Relaxed structures: GaSb/In0.125Al0.125Ga0.75Sb on GaSb(001)

Each layer is strained to the substrate's lattice, and an alloy is one quasirandom cell.

A superlattice of the two layers (Al3Ga41In4Sb48), relaxed in r2SCAN:
96
Lattice="8.6394 0 0 0 8.6394 0 0 0 36.9942" pbc="T T T"
Ga 0.018 0.022 0.763
Ga 4.303 0.019 0.82
Ga 0.017 4.299 0.756
Ga 4.303 4.297 0.773
Sb 2.146 0.025 2.331
Sb 6.493 0.003 2.292
Sb 2.156 4.295 2.312
Sb 6.484 4.319 2.274
Ga 6.486 2.165 3.814
Ga 2.154 6.476 3.815
Ga 6.484 6.476 3.811
Ga 2.155 2.165 3.864
Sb 4.32 6.48 5.337
Sb 8.638 6.478 5.345
Sb 4.331 2.162 5.354
Sb 8.628 2.163 5.362
Ga 4.322 4.324 6.872
Ga 8.636 4.324 6.874
Ga 4.322 8.637 6.873
Ga 8.636 8.637 6.874
Sb 2.158 0.001 8.397
Sb 6.48 -0.001 8.401
Sb 2.157 4.322 8.392
Sb 6.481 4.324 8.395
Ga 2.154 2.165 9.92
Ga 6.483 2.165 9.919
Ga 2.154 6.478 9.919
Ga 6.483 6.478 9.919
Sb 4.319 2.171 11.434
Sb 4.321 6.472 11.428
Sb 8.637 2.165 11.455
Sb 8.635 6.477 11.45
Ga 4.322 8.638 12.929
Ga 4.322 4.325 12.968
Ga 8.635 4.325 12.988
Ga 8.634 8.637 12.974
Sb 6.452 0 14.477
Sb 2.168 4.334 14.497
Sb 6.469 4.322 14.515
Sb 2.184 8.63 14.459
Ga 2.185 2.146 15.971
Ga 6.45 2.144 16.021
Ga 2.186 6.499 16.021
Ga 6.451 6.498 16.026
Sb 0.023 2.081 17.459
Sb 0.001 6.563 17.5
Sb 4.289 2.158 17.563
Sb 4.316 6.482 17.603
Al 0.025 0.022 19.106
Ga 4.296 0.018 19.122
In 0.025 4.304 19.107
Ga 4.288 4.302 19.119
Sb 6.477 0.092 20.605
Sb 2.166 -0.001 20.701
Sb 6.39 4.224 20.679
Sb 2.241 4.322 20.777
Ga 2.179 2.141 22.266
Ga 6.46 2.138 22.263
Ga 2.184 6.498 22.275
In 6.471 6.496 22.251
Sb 4.318 2.144 23.814
Sb 0.002 2.157 23.785
Sb 0.086 6.479 23.868
Sb 4.246 6.487 23.893
Ga 0.017 0.018 25.359
Ga 4.308 0.016 25.365
Ga 0.017 4.297 25.36
Ga 4.306 4.296 25.363
Sb 2.174 0.013 26.892
Sb 6.469 0.002 26.866
Sb 2.163 4.307 26.909
Sb 6.478 4.308 26.881
Ga 2.179 2.149 28.415
Ga 6.457 2.145 28.411
Ga 2.183 6.491 28.42
Al 6.463 6.485 28.42
Sb 0.01 2.085 29.884
Sb 0.011 6.558 29.915
Sb 4.303 2.159 29.971
Sb 4.312 6.475 30.003
Al 0.024 0.019 31.52
Ga 4.299 0.015 31.521
In 0.022 4.305 31.535
Ga 4.29 4.3 31.529
Sb 6.473 0.087 33.014
Sb 2.172 0.003 33.105
Sb 6.383 4.229 33.102
Sb 2.249 4.32 33.193
Ga 2.185 2.138 34.679
Ga 6.454 2.134 34.674
Ga 2.19 6.504 34.683
In 6.463 6.502 34.673
Sb 4.32 2.134 36.236
Sb 0 2.157 36.183
Sb 0.091 6.483 36.269
Sb 4.239 6.501 36.32
